Relaxed point defects in MgAl6Si4C9 (P21/c)

Each is one defect in a periodic cell, named by the atoms that it adds and removes. Nearby atoms may have rearranged, and its site needn't be the most stable one. Unless it was free, the lattice is the bulk crystal's, which may come from another functional.

One interstitial C atom (Al48C73Mg8Si32, charge +3, atomic moments summing to 0.5 μB), loosely relaxed in r2SCAN:
161
Lattice="0.423 6.4865 -5.552 0.423 -6.4865 -5.552 -24.3228 0 0.0163" pbc="T T T"
Al -19.401 -0.682 -10.394
C -16.758 -0.899 -10.058
Si -14.833 -0.877 -9.953
C -11.357 -0.809 -9.711
Mg 0.72 0.785 -9.724
Al -8.038 -0.775 -9.376
C -5.887 -0.789 -9.201
Si -3.965 -0.951 -9.116
Al -3.331 2.439 -9.001
C -0.801 -0.972 -8.918
C -1.075 2.438 -8.784
Al -10.434 -2.48 -8.694
Al -10.564 0.837 -8.701
Si -21.491 2.391 -8.704
C -8.475 -2.556 -8.599
Al -21.392 -0.666 -8.628
C -19.586 2.346 -8.592
C -8.654 0.861 -8.478
Al -6.224 -2.534 -8.369
C -19.355 -0.689 -8.427
Si -17.438 -0.83 -8.342
Si -5.629 0.829 -8.344
Al -16.829 2.528 -8.26
C -14.391 -0.874 -8.151
C -3.659 0.663 -8.191
C -3.479 -2.375 -8.05
Si -1.582 -2.44 -7.957
Al -1.595 0.632 -8.019
C -14.584 2.548 -8.041
Al -12.488 -0.846 -7.932
Al -12.626 2.473 -7.945
C -21.989 -2.441 -7.816
C -22.241 0.942 -7.744
Al -19.639 -2.443 -7.597
Si -19.088 0.927 -7.52
C -17.166 0.782 -7.437
C -16.975 -2.281 -7.288
Mg -23.675 -1.118 -7.291
Al -15.015 0.763 -7.273
C -16.957 4.206 -7.276
Si -15.046 -2.316 -7.178
Si -15.04 4.167 -7.174
Mg -23.774 2.522 -6.964
C -11.576 -2.439 -6.933
C -11.693 0.803 -6.922
C -11.573 4.049 -6.936
Mg 0.435 -4.1 -6.805
Si -8.223 0.865 -6.684
Al -8.259 -2.557 -6.62
C -6.232 0.872 -6.566
Al -8.255 3.941 -6.615
C -6.103 -2.536 -6.415
C -6.098 3.948 -6.415
Si -4.174 -2.423 -6.338
Al -4.074 0.642 -6.275
Si -4.17 4.068 -6.343
C -1.036 -2.484 -6.137
C -0.994 4.073 -6.135
C -1.168 -5.833 -6.03
Si -21.712 -5.544 -5.902
Al -10.783 -4.1 -5.928
Al -10.641 -0.782 -5.916
C -0.825 0.543 -5.931
Si -21.723 1.038 -5.931
Al -10.776 2.385 -5.931
Al -10.637 5.708 -5.919
C -19.811 -5.482 -5.825
Al -21.674 -2.473 -5.835
C -8.67 -0.757 -5.817
C -19.844 0.968 -5.805
Al -21.636 4.074 -5.835
C -8.669 5.73 -5.819
C -8.878 -4.178 -5.71
C -8.867 2.309 -5.714
C -19.573 4.034 -5.666
C -19.62 -2.431 -5.622
Si -17.625 -2.372 -5.578
Al -6.541 -0.822 -5.59
Si -17.653 4.148 -5.568
Al -6.494 5.684 -5.599
Al -17.014 -5.704 -5.48
Si -5.838 -4.135 -5.505
C 0.421 -0.002 -5.545
Al -16.942 0.817 -5.497
Si -5.849 2.365 -5.501
C -3.86 2.423 -5.46
C -3.91 -4.043 -5.418
C -14.62 -2.317 -5.371
C -14.593 4.168 -5.376
C -14.802 -5.739 -5.263
Al -1.85 -4.116 -5.267
C -3.641 -0.977 -5.279
C -14.813 0.749 -5.267
Al -1.8 2.463 -5.259
C -3.664 5.484 -5.265
Al -12.841 -5.714 -5.166
Al -12.708 -2.394 -5.155
C -22.658 -0.554 -5.153
Al -12.842 0.775 -5.167
Al -12.694 4.093 -5.157
Si -1.762 5.559 -5.194
Si -1.762 -1.048 -5.15
C -22.221 5.821 -5.043
C -22.482 -4.078 -4.947
C -22.453 2.469 -4.943
Al -19.406 -0.65 -4.81
Si -19.306 -4.076 -4.739
C -17.382 -3.956 -4.667
Si -19.304 2.415 -4.748
C -17.38 2.531 -4.671
Al -15.23 -3.955 -4.472
C -17.25 -0.878 -4.517
Al -15.223 2.552 -4.471
Si -15.259 -0.872 -4.399
Mg -23.915 4.088 -4.267
C -11.788 -0.81 -4.162
C -11.903 2.429 -4.15
C -11.904 -4.055 -4.149
Mg 0.29 -2.533 -4.126
Si -8.442 -4.176 -3.908
Si -8.439 2.311 -3.908
C -6.529 -4.212 -3.804
Al -8.467 -0.773 -3.813
Mg 0.173 1.101 -3.778
C -6.523 2.274 -3.803
Si -4.394 -0.939 -3.565
C -6.317 -0.792 -3.65
Al -3.765 2.426 -3.483
C -1.245 -0.949 -3.338
C -1.527 2.424 -3.266
Al -10.858 -2.48 -3.141
Al -21.884 -0.644 -3.067
Al -10.991 0.838 -3.149
Si -21.902 2.438 -3.123
C -8.899 -2.556 -3.044
C -20.007 2.365 -3.038
C -19.823 -0.672 -2.894
C -9.084 0.865 -2.929
Al -6.65 -2.535 -2.82
Si -6.047 0.829 -2.767
Si -17.85 -0.836 -2.738
C -4.13 0.679 -2.661
Al -17.239 2.523 -2.718
C -14.828 -0.868 -2.605
C -3.895 -2.356 -2.492
C -15.012 2.548 -2.486
Si -1.986 -2.398 -2.38
Al -12.918 -0.844 -2.382
Al -2.098 0.642 -2.411
Al -13.051 2.471 -2.39
C -22.413 -2.449 -2.302
C -22.68 0.963 -2.169
Al -20.131 -2.449 -2.083
Si -19.513 0.943 -1.972
C -17.593 0.783 -1.883
Al -15.446 0.766 -1.699
Mg -24.188 -0.788 -1.358
C -12.119 0.802 -1.373
Si -8.642 0.868 -1.13
C -6.687 0.886 -1.02
Al -4.281 0.667 -0.705

One interstitial C atom (Al48C73Mg8Si32, charge -1, atomic moments summing to 0.5 μB), loosely relaxed in r2SCAN:
161
Lattice="0.423 6.4865 -5.552 0.423 -6.4865 -5.552 -24.3228 0 0.0163" pbc="T T T"
Al -19.556 -0.722 -10.363
C -16.767 -0.92 -10.026
Si -14.846 -0.881 -9.921
C -11.362 -0.796 -9.713
Mg 0.701 0.805 -9.715
Al -7.983 -0.763 -9.413
C -5.84 -0.755 -9.22
Si -3.915 -0.888 -9.138
C -0.751 -0.885 -8.934
C -1.006 2.513 -8.846
Al -10.414 -2.467 -8.709
Al -10.549 0.848 -8.72
Si -21.527 2.35 -8.658
C -8.443 -2.543 -8.637
Al -21.489 -0.725 -8.577
C -19.616 2.309 -8.573
C -8.631 0.868 -8.525
Al -6.143 -2.514 -8.405
C -19.402 -0.733 -8.398
Si -17.483 -0.863 -8.321
Si -5.547 0.868 -8.321
C -3.628 0.733 -8.239
Al -16.898 2.515 -8.242
C -3.419 -2.305 -8.065
C -14.4 -0.873 -8.116
Al -1.561 0.736 -8.053
Si -1.507 -2.347 -7.977
C -14.596 2.549 -8.012
Al -12.616 2.506 -7.954
Al -12.49 -0.833 -7.906
C -22.003 -2.513 -7.789
C -22.284 0.891 -7.698
Al -19.755 -2.495 -7.589
Al -19.732 3.993 -7.582
Si -19.118 0.889 -7.5
C -17.205 0.761 -7.428
C -16.986 -2.289 -7.255
Al -15.083 0.761 -7.255
C -17.02 4.179 -7.244
Si -15.067 -2.325 -7.148
Si -15.106 4.156 -7.136
Mg 0.49 -4.036 -6.943
C -11.57 -2.418 -6.937
Mg -23.757 -0.786 -6.912
C -11.666 0.809 -6.927
Mg 0.493 2.445 -6.941
C -11.57 4.057 -6.935
Al -8.152 -2.547 -6.658
Si -8.14 0.896 -6.734
C -6.231 0.933 -6.61
Al -8.155 3.952 -6.593
C -6.038 -2.516 -6.448
Si -4.132 -2.368 -6.356
C -6.038 3.985 -6.438
Si -4.129 4.114 -6.368
Al -3.535 0.719 -6.269
C -0.955 -2.37 -6.163
C -0.954 4.119 -6.156
C -1.232 -5.77 -6.069
Al -10.459 -0.774 -6.061
C -1.221 0.717 -6.069
Si -21.744 -5.57 -5.882
Al -10.766 -4.056 -5.912
C -8.522 -0.749 -5.918
Si -21.741 0.911 -5.881
Al -10.767 2.377 -5.91
Al -10.628 5.718 -5.946
C -19.832 -5.525 -5.793
Al -21.693 -2.493 -5.8
C -19.836 0.964 -5.799
Al -21.696 3.985 -5.804
C -8.658 5.745 -5.849
C -8.848 -4.144 -5.731
C -8.849 2.316 -5.74
Si -5.759 -4.138 -5.555
C -19.611 -2.486 -5.624
Al -6.464 -0.762 -5.608
C -19.621 4.004 -5.614
Al -6.366 5.736 -5.626
Al -17.084 -5.724 -5.451
C -3.839 -3.998 -5.466
Si -17.689 -2.346 -5.544
Al -17.039 0.775 -5.464
Si -5.761 2.361 -5.543
C -3.842 2.491 -5.46
Si -17.705 4.139 -5.532
Al -1.772 -3.983 -5.276
C -14.643 -2.339 -5.347
C -3.601 -0.964 -5.285
C -14.917 0.766 -5.266
Al -1.771 2.498 -5.282
C -14.613 4.156 -5.344
C -3.626 5.531 -5.289
C -14.807 -5.742 -5.227
Al -12.834 -5.694 -5.154
Si -1.71 -0.909 -5.2
Al -12.966 0.844 -5.227
Si -1.715 5.577 -5.2
Al -12.721 -2.345 -5.123
Al -12.696 4.096 -5.149
C -22.219 -0.712 -5.012
C -22.216 5.775 -5.012
C -22.494 -4.114 -4.922
C -22.497 2.369 -4.921
Al -19.931 -0.72 -4.809
Si -19.33 -4.105 -4.726
Si -19.332 2.377 -4.723
C -17.408 -3.968 -4.644
C -17.421 2.522 -4.635
C -17.22 -0.913 -4.481
Al -15.269 -3.962 -4.445
Si -15.294 -0.879 -4.365
Al -15.294 2.541 -4.447
C -10.922 -0.987 -4.184
Mg 0.286 0.794 -4.168
C -11.899 2.453 -4.152
C -11.891 -4.029 -4.136
Mg -23.963 -2.455 -4.136
C -12.369 -0.634 -4.107
Mg -23.97 4.029 -4.14
Si -8.355 -4.184 -3.936
Al -8.708 -0.798 -3.908
Si -8.396 2.322 -3.938
C -6.439 -4.195 -3.842
C -6.476 2.293 -3.838
C -6.231 -0.768 -3.673
Si -4.346 -0.896 -3.589
Al -3.755 -3.98 -3.498
Al -3.725 2.494 -3.494
C -1.159 -0.886 -3.382
C -1.445 2.514 -3.295
Al -11.006 0.834 -3.156
Al -10.691 -2.57 -3.057
Si -21.954 2.346 -3.107
C -8.742 -2.605 -3.012
Al -21.901 -0.727 -3.028
C -20.043 2.307 -3.019
Al -6.673 -2.486 -2.864
C -9.067 0.906 -2.948
Si -17.894 -0.859 -2.759
C -19.822 -0.729 -2.841
Si -5.998 0.84 -2.785
C -4.057 0.736 -2.686
Al -17.309 2.517 -2.681
C -3.813 -2.302 -2.506
C -14.946 -0.867 -2.533
Al -1.982 0.725 -2.508
C -15.022 2.54 -2.463
Si -1.922 -2.349 -2.425
Al -13.048 2.476 -2.39
Al -13.054 -0.842 -2.3
C -22.425 -2.513 -2.237
C -22.706 0.891 -2.145
C -17.63 0.766 -1.856
Si -19.544 0.892 -1.944
Al -15.505 0.772 -1.658
Mg -24.175 -0.788 -1.364
C -12.113 0.819 -1.354
Si -8.613 0.884 -1.157
C -6.692 0.922 -1.064
Al -3.926 0.727 -0.726

One interstitial Mg atom (Al48C72Mg9Si32, charge +2), loosely relaxed in r2SCAN:
161
Lattice="0.423 6.4865 -5.552 0.423 -6.4865 -5.552 -24.3228 0 0.0163" pbc="T T T"
Al -19.497 -0.736 -10.373
C -16.782 -0.935 -10.044
Si -14.872 -0.903 -9.948
C -11.405 -0.803 -9.753
Mg -23.542 0.751 -9.709
Al -8.027 -0.726 -9.429
C -5.887 -0.743 -9.174
Si -3.948 -0.888 -9.088
Al -10.52 -2.462 -8.885
C -0.711 -0.89 -8.923
C -1.062 2.518 -8.821
C -8.547 -2.5 -8.693
Al -10.607 0.835 -8.706
Si -21.519 2.345 -8.664
Al -21.449 -0.736 -8.582
C -19.613 2.294 -8.586
C -8.699 0.836 -8.457
C -19.391 -0.748 -8.407
Al -6.337 -2.486 -8.298
Si -17.476 -0.878 -8.332
Si -5.583 0.9 -8.302
Al -16.867 2.493 -8.259
C -3.662 0.747 -8.21
C -14.405 -0.899 -8.146
C -3.367 -2.291 -8.044
Si -1.474 -2.335 -7.965
Al -1.505 0.708 -8.05
C -14.626 2.524 -8.043
Al -12.683 2.466 -7.957
Al -12.511 -0.845 -7.942
C -22.005 -2.523 -7.791
C -22.279 0.88 -7.707
Al -19.72 -2.511 -7.596
Al -19.676 3.974 -7.597
Si -19.109 0.877 -7.513
C -17.19 0.743 -7.437
C -16.985 -2.309 -7.27
Al -15.075 0.734 -7.258
C -17.007 4.174 -7.276
Si -15.076 -2.345 -7.175
Si -15.096 4.146 -7.178
C -11.489 -2.434 -6.953
C -11.607 4.058 -6.954
Mg -23.766 -4.022 -6.933
Mg -23.686 -0.816 -6.913
C -11.735 0.826 -6.937
Mg -23.779 2.468 -6.932
Al -8.986 -2.439 -6.824
Al -8.175 3.979 -6.679
Si -8.207 0.827 -6.644
C -6.301 0.959 -6.588
C -5.934 -2.484 -6.401
Si -4.048 -2.428 -6.36
C -6.056 3.999 -6.381
Al -3.393 0.782 -6.265
Si -4.111 4.122 -6.246
C -0.985 4.124 -6.152
C -1.24 -5.778 -6.054
C -0.969 -2.353 -6.138
C -1.267 0.723 -6.055
Al -10.784 2.409 -5.971
Al -10.648 5.707 -5.954
Si -21.727 -5.59 -5.892
Al -10.837 -4.162 -5.882
Al -10.746 -0.66 -5.863
Si -21.73 0.9 -5.89
C -8.677 5.785 -5.858
C -19.823 -5.541 -5.809
Al -21.665 -2.511 -5.802
C -8.801 -0.757 -5.784
C -19.824 0.946 -5.81
C -8.872 2.341 -5.753
Al -21.662 3.977 -5.816
C -8.899 -4.092 -5.689
Si -5.695 -4.17 -5.555
C -19.603 -2.5 -5.632
Si -17.686 -2.368 -5.559
Al -5.781 -0.643 -5.648
C -19.604 3.986 -5.633
Si -17.686 4.119 -5.555
Al -6.416 5.748 -5.59
Al -17.076 -5.742 -5.478
Al -17.07 0.747 -5.48
Si -5.801 2.379 -5.49
C -3.81 -4.023 -5.424
C -14.618 -2.349 -5.376
C -3.862 2.487 -5.413
C -14.654 4.135 -5.378
C -14.84 -5.768 -5.265
Al -1.709 -3.99 -5.264
C -3.677 -0.926 -5.282
C -14.848 0.727 -5.265
Al -12.901 -5.735 -5.183
Al -12.727 -2.398 -5.155
Si -1.709 -0.902 -5.19
Al -12.915 0.817 -5.177
Al -1.73 2.517 -5.239
Al -12.768 4.09 -5.223
C -3.623 5.548 -5.23
Si -1.7 5.576 -5.166
Mg -7.447 -2.418 -4.954
C -22.233 -0.725 -5.017
C -22.221 5.759 -5.018
C -22.493 -4.128 -4.931
C -22.489 2.363 -4.932
Al -19.914 -0.734 -4.822
Si -19.32 -4.124 -4.737
C -17.401 -3.988 -4.663
Si -19.322 2.362 -4.739
C -17.405 2.499 -4.658
Al -15.284 -3.979 -4.482
C -17.201 -0.937 -4.498
Al -15.297 2.511 -4.471
Si -15.289 -0.9 -4.398
C -11.941 -4.065 -4.151
C -11.852 -0.78 -4.155
C -11.944 2.441 -4.189
Mg -23.913 -2.429 -4.138
Mg -23.986 0.785 -4.147
Mg -23.895 4.051 -4.132
Si -8.449 2.354 -3.954
Si -8.511 -4.199 -3.809
C -6.529 -4.136 -3.831
Al -8.516 -0.643 -3.757
C -6.54 2.323 -3.79
C -6.278 -0.777 -3.697
Al -3.612 -4.021 -3.471
Si -4.283 -0.839 -3.525
Al -3.687 2.511 -3.457
C -1.23 -0.895 -3.372
C -1.438 2.517 -3.269
Al -10.908 -2.459 -3.15
Al -11.037 0.865 -3.158
C -8.956 -2.508 -3.091
Si -21.936 2.338 -3.115
Al -21.877 -0.742 -3.031
C -20.029 2.294 -3.033
C -19.816 -0.744 -2.859
C -9.136 0.968 -2.92
Si -17.897 -0.875 -2.786
Si -6.018 0.875 -2.754
Al -6.111 -2.527 -2.718
Al -17.321 2.5 -2.702
C -14.855 -0.892 -2.593
C -4.083 0.757 -2.645
C -3.93 -2.328 -2.48
Al -1.939 0.744 -2.482
C -15.025 2.524 -2.484
Si -1.934 -2.349 -2.398
Al -12.965 -0.834 -2.389
Al -13.081 2.47 -2.402
C -22.453 -2.52 -2.245
C -22.701 0.875 -2.157
Si -19.534 0.875 -1.959
C -17.615 0.743 -1.885
Al -15.504 0.741 -1.705
Mg -24.13 -0.813 -1.357
C -12.139 0.808 -1.38
Si -8.638 0.943 -1.13
C -6.726 0.93 -1.044
Al -3.851 0.716 -0.687

One interstitial Al atom (Al49C72Mg8Si32, charge +3), loosely relaxed in r2SCAN:
161
Lattice="0.423 6.4865 -5.552 0.423 -6.4865 -5.552 -24.3228 0 0.0163" pbc="T T T"
Al -19.408 -0.733 -10.368
C -16.786 -0.932 -10.041
Si -14.863 -0.904 -9.94
C -11.381 -0.812 -9.71
Mg -23.539 0.753 -9.703
Al -8.049 -0.733 -9.383
Si -3.962 -0.88 -9.163
C -5.885 -0.734 -9.201
Al -3.114 2.395 -9
C -0.735 -0.893 -8.941
C -1.04 2.493 -8.833
Al -10.451 -2.481 -8.707
Al -10.601 0.845 -8.715
Si -21.511 2.356 -8.655
C -8.459 -2.535 -8.614
Al -21.426 -0.736 -8.601
C -19.611 2.3 -8.575
C -8.685 0.904 -8.519
Al -6.273 -2.509 -8.389
C -19.38 -0.744 -8.405
Si -17.461 -0.877 -8.319
Si -5.59 0.907 -8.316
Al -16.83 2.483 -8.251
C -3.663 0.719 -8.232
C -3.39 -2.285 -8.103
C -14.413 -0.9 -8.143
Si -1.475 -2.337 -8.003
Al -1.501 0.673 -8.02
C -14.62 2.519 -8.032
Al -12.518 -0.852 -7.943
Al -12.673 2.458 -7.942
C -21.995 -2.516 -7.787
C -22.263 0.875 -7.706
Al -19.688 -2.512 -7.595
Al -19.553 3.974 -7.587
Si -19.101 0.878 -7.505
C -17.182 0.742 -7.429
C -16.983 -2.314 -7.267
Al -15.056 0.727 -7.251
C -17.008 4.165 -7.267
Si -15.071 -2.344 -7.167
Si -15.077 4.139 -7.164
Mg -23.66 -3.943 -6.925
C -11.588 -2.438 -6.94
Mg -23.63 -0.835 -6.944
C -11.72 0.804 -6.93
Mg -23.723 2.46 -6.917
C -11.605 4.049 -6.93
Si -8.267 0.937 -6.726
Al -8.327 -2.513 -6.639
C -6.331 0.961 -6.618
Si -4.11 -2.378 -6.463
Al -8.399 3.98 -6.544
C -6.052 -2.485 -6.384
C -6.131 3.98 -6.396
Si -4.214 4.131 -6.383
Al -3.563 0.734 -6.27
C -0.938 -2.373 -6.171
C -0.974 4.12 -6.152
C -1.272 0.715 -6.059
C -1.267 -5.757 -6.015
Si -21.719 -5.597 -5.885
Al -10.814 -4.096 -5.938
Al -10.693 -0.769 -5.937
C -8.727 -0.716 -5.87
Si -21.717 0.874 -5.875
Al -10.835 2.384 -5.919
Al -10.689 5.73 -5.912
C -19.821 -5.539 -5.805
Al -21.619 -2.476 -5.785
C -19.82 0.935 -5.8
Al -21.636 3.987 -5.827
C -8.719 5.776 -5.812
C -8.894 -4.144 -5.739
Al -6.631 -0.692 -5.661
C -8.929 2.327 -5.7
Si -5.861 -4.211 -5.619
C -19.587 -2.5 -5.627
Si -17.662 -2.389 -5.558
C -19.593 3.98 -5.629
Al -6.497 5.718 -5.604
Al -17.044 -5.738 -5.47
Al -17.034 0.756 -5.477
Si -5.83 2.36 -5.519
C -3.89 2.504 -5.482
Si -17.665 4.108 -5.537
C -3.914 -3.934 -5.408
C -14.634 -2.348 -5.364
C -14.635 4.138 -5.366
C -14.829 -5.768 -5.255
Al -1.685 -3.974 -5.274
C -3.648 -0.983 -5.281
Si -1.683 -0.918 -5.302
C -14.834 0.718 -5.257
Al -1.775 2.502 -5.281
C -3.649 5.536 -5.309
Al -12.883 -5.709 -5.168
Al -12.737 -2.401 -5.161
Al -12.886 0.762 -5.17
Al -12.74 4.089 -5.152
Si -1.733 5.573 -5.184
C -22.313 -0.728 -5.015
C -22.243 5.757 -5.023
C -22.472 -4.119 -4.932
C -22.472 2.367 -4.94
Al -19.707 -0.727 -4.798
Si -19.313 -4.126 -4.727
C -17.393 -3.994 -4.651
Si -19.312 2.356 -4.73
C -17.393 2.493 -4.65
Al -15.267 -3.981 -4.471
C -17.229 -0.929 -4.496
Al -15.266 2.508 -4.466
Si -15.291 -0.904 -4.391
C -11.931 -4.054 -4.153
Mg -23.839 -2.446 -4.182
Al -5.147 -2.254 -4.246
C -11.814 -0.814 -4.162
Mg -23.969 0.825 -4.193
Mg -23.891 4.052 -4.156
C -11.937 2.435 -4.148
Si -8.486 -4.144 -3.947
Al -8.548 -0.731 -3.862
Si -8.441 2.305 -3.912
C -6.499 -4.094 -3.843
C -6.504 2.254 -3.797
C -6.462 -0.846 -3.7
Al -3.758 2.514 -3.517
C -1.469 -0.845 -3.374
Si -3.422 -0.73 -3.446
C -1.415 2.555 -3.312
Al -11.043 0.847 -3.156
Al -10.929 -2.481 -3.141
Al -21.859 -0.751 -3.052
Si -21.925 2.342 -3.121
C -8.979 -2.538 -3.027
C -20.028 2.291 -3.028
C -9.144 0.89 -2.947
Si -17.869 -0.864 -2.758
C -19.805 -0.739 -2.846
Si -5.983 0.734 -2.818
Al -6.992 -2.478 -2.717
C -4.052 0.776 -2.653
Al -17.265 2.493 -2.696
C -3.875 -2.324 -2.567
C -14.855 -0.899 -2.59
C -15.034 2.521 -2.478
Si -1.901 -2.432 -2.359
Al -12.958 -0.847 -2.372
Al -1.837 0.905 -2.388
Al -13.089 2.475 -2.394
C -22.51 -2.51 -2.255
C -22.712 0.869 -2.163
C -17.602 0.747 -1.872
Si -19.521 0.883 -1.95
Al -15.479 0.738 -1.693
C -12.146 0.806 -1.37
Mg -24.073 -0.839 -1.311
Si -8.675 0.883 -1.169
C -6.743 0.863 -1.099
Al -3.91 0.758 -0.684

One interstitial Si atom (Al48C72Mg8Si33, charge +4), loosely relaxed in r2SCAN:
161
Lattice="0.423 6.4865 -5.552 0.423 -6.4865 -5.552 -24.3228 0 0.0163" pbc="T T T"
Al -19.378 -0.726 -10.352
C -16.754 -0.922 -10.036
Si -14.828 -0.903 -9.933
C -11.363 -0.808 -9.711
Mg -23.409 0.332 -9.46
Al -8.085 -0.736 -9.396
Si -3.948 -0.884 -9.152
C -5.884 -0.765 -9.233
C -0.778 -0.914 -8.913
Al -10.448 -2.476 -8.705
Al -10.584 0.847 -8.706
C -8.486 -2.526 -8.626
C -19.625 2.29 -8.579
Si -21.517 2.352 -8.596
Al -21.333 -0.82 -8.52
C -8.676 0.899 -8.506
Al -6.307 -2.495 -8.429
C -19.334 -0.749 -8.385
Si -17.408 -0.842 -8.317
Si -5.654 0.808 -8.295
C -3.683 0.751 -8.259
Al -16.771 2.496 -8.231
C -3.43 -2.301 -8.052
C -14.403 -0.901 -8.13
Al -1.581 0.775 -8.128
Si -1.53 -2.385 -7.99
C -14.585 2.527 -8.023
Al -12.499 -0.849 -7.93
Al -12.633 2.473 -7.941
C -22.085 -2.529 -7.802
C -22.232 0.845 -7.675
Al -19.352 -2.531 -7.552
Al -19.6 3.977 -7.582
Si -19.078 0.886 -7.492
Mg -23.693 -4.003 -7.407
C -17.157 0.76 -7.416
C -17.008 -2.321 -7.259
C -16.965 4.173 -7.254
Si -15.05 -2.344 -7.157
Al -15.011 0.737 -7.239
Si -15.04 4.15 -7.153
C -11.57 -2.438 -6.934
Mg -23.73 -0.797 -6.88
C -11.704 0.807 -6.928
Mg -23.748 2.468 -6.911
C -11.574 4.055 -6.938
Si -8.247 0.909 -6.705
Al -8.291 -2.488 -6.644
C -6.333 0.931 -6.605
Al -8.293 3.957 -6.619
C -6.157 -2.465 -6.476
C -6.089 3.991 -6.45
Si -4.251 -2.336 -6.393
Si -4.153 4.116 -6.375
Al -3.505 0.721 -6.29
C -0.978 4.149 -6.193
C -0.984 -2.537 -6.058
C -1.27 0.702 -6.112
Si -21.719 -5.618 -5.898
C -1.048 -5.591 -5.939
Al -10.771 -4.09 -5.929
Al -10.664 -0.765 -5.924
Si -21.694 0.871 -5.852
Al -10.804 2.393 -5.931
Al -10.658 5.711 -5.924
C -19.833 -5.521 -5.79
Al -21.634 -2.455 -5.845
C -8.705 -0.716 -5.84
C -19.795 0.941 -5.786
Al -21.603 3.99 -5.8
C -8.685 5.756 -5.836
C -8.84 -4.145 -5.726
C -8.905 2.34 -5.73
Si -5.989 -4.072 -5.589
C -19.584 -2.507 -5.606
Al -6.52 -0.737 -5.628
Si -5.814 2.365 -5.562
C -19.557 3.987 -5.618
Al -6.555 5.692 -5.618
Al -16.976 -5.728 -5.453
C -4.102 -3.999 -5.479
Si -17.621 -2.389 -5.508
Al -16.986 0.767 -5.467
C -3.891 2.488 -5.473
Si -17.635 4.115 -5.533
C -14.618 -2.342 -5.358
C -14.599 4.146 -5.358
Al -2.278 -4.017 -5.29
C -3.647 -0.975 -5.294
Al -1.808 2.515 -5.302
C -3.625 5.568 -5.316
C -14.794 -5.762 -5.243
Al -12.839 -5.712 -5.165
Al -12.709 -2.398 -5.158
Si -1.748 -0.903 -5.159
C -14.806 0.723 -5.249
Al -12.853 0.772 -5.162
Al -12.705 4.093 -5.154
Si -1.728 5.627 -5.191
Si -0.131 -4.063 -5.045
C -22.284 -0.721 -4.998
C -22.206 5.751 -4.988
C -22.584 -4.121 -4.903
C -22.444 2.368 -4.928
Al -19.641 -0.724 -4.791
Si -19.29 -4.127 -4.708
Si -19.268 2.362 -4.723
C -17.373 -3.996 -4.629
C -17.355 2.501 -4.642
Al -15.22 -3.975 -4.456
C -17.206 -0.915 -4.479
Al -15.226 2.517 -4.466
Si -15.259 -0.895 -4.38
C -11.899 -4.047 -4.151
C -11.79 -0.807 -4.16
Mg 0.303 0.834 -4.221
Mg -23.906 4.019 -4.238
C -11.914 2.434 -4.148
Si -8.456 -4.147 -3.911
Mg -23.754 -1.974 -3.902
Al -8.505 -0.728 -3.862
Si -8.456 2.336 -3.942
C -6.53 2.317 -3.852
C -6.493 -4.164 -3.8
C -6.311 -0.759 -3.683
Si -4.378 -0.898 -3.59
Al -4.354 -3.956 -3.505
Al -3.789 2.494 -3.509
C -1.254 -3.953 -3.443
C -1.214 -0.824 -3.347
C -1.481 2.503 -3.319
Al -11.005 0.85 -3.156
Al -10.871 -2.468 -3.149
C -8.899 -2.519 -3.06
Si -21.858 2.379 -3.116
Al -21.747 -0.679 -3.023
C -9.096 0.897 -2.951
C -19.981 2.31 -3.015
Al -6.771 -2.457 -2.831
C -19.754 -0.73 -2.833
Si -6.068 0.871 -2.842
Si -17.836 -0.861 -2.733
C -4.112 0.728 -2.671
Al -17.191 2.48 -2.693
C -14.821 -0.893 -2.583
C -3.838 -2.344 -2.541
Si -1.929 -2.348 -2.477
C -15.015 2.524 -2.471
Al -12.919 -0.846 -2.38
Al -2.035 0.775 -2.418
Al -13.057 2.473 -2.384
C -22.404 -2.484 -2.222
C -22.649 0.887 -2.167
Si -19.485 0.896 -1.93
C -17.574 0.755 -1.849
Al -15.435 0.735 -1.68
C -12.11 0.809 -1.37
Mg -24.108 -0.784 -1.333
Si -8.666 0.88 -1.164
C -6.702 0.897 -1.065
Al -4.562 0.678 -0.763
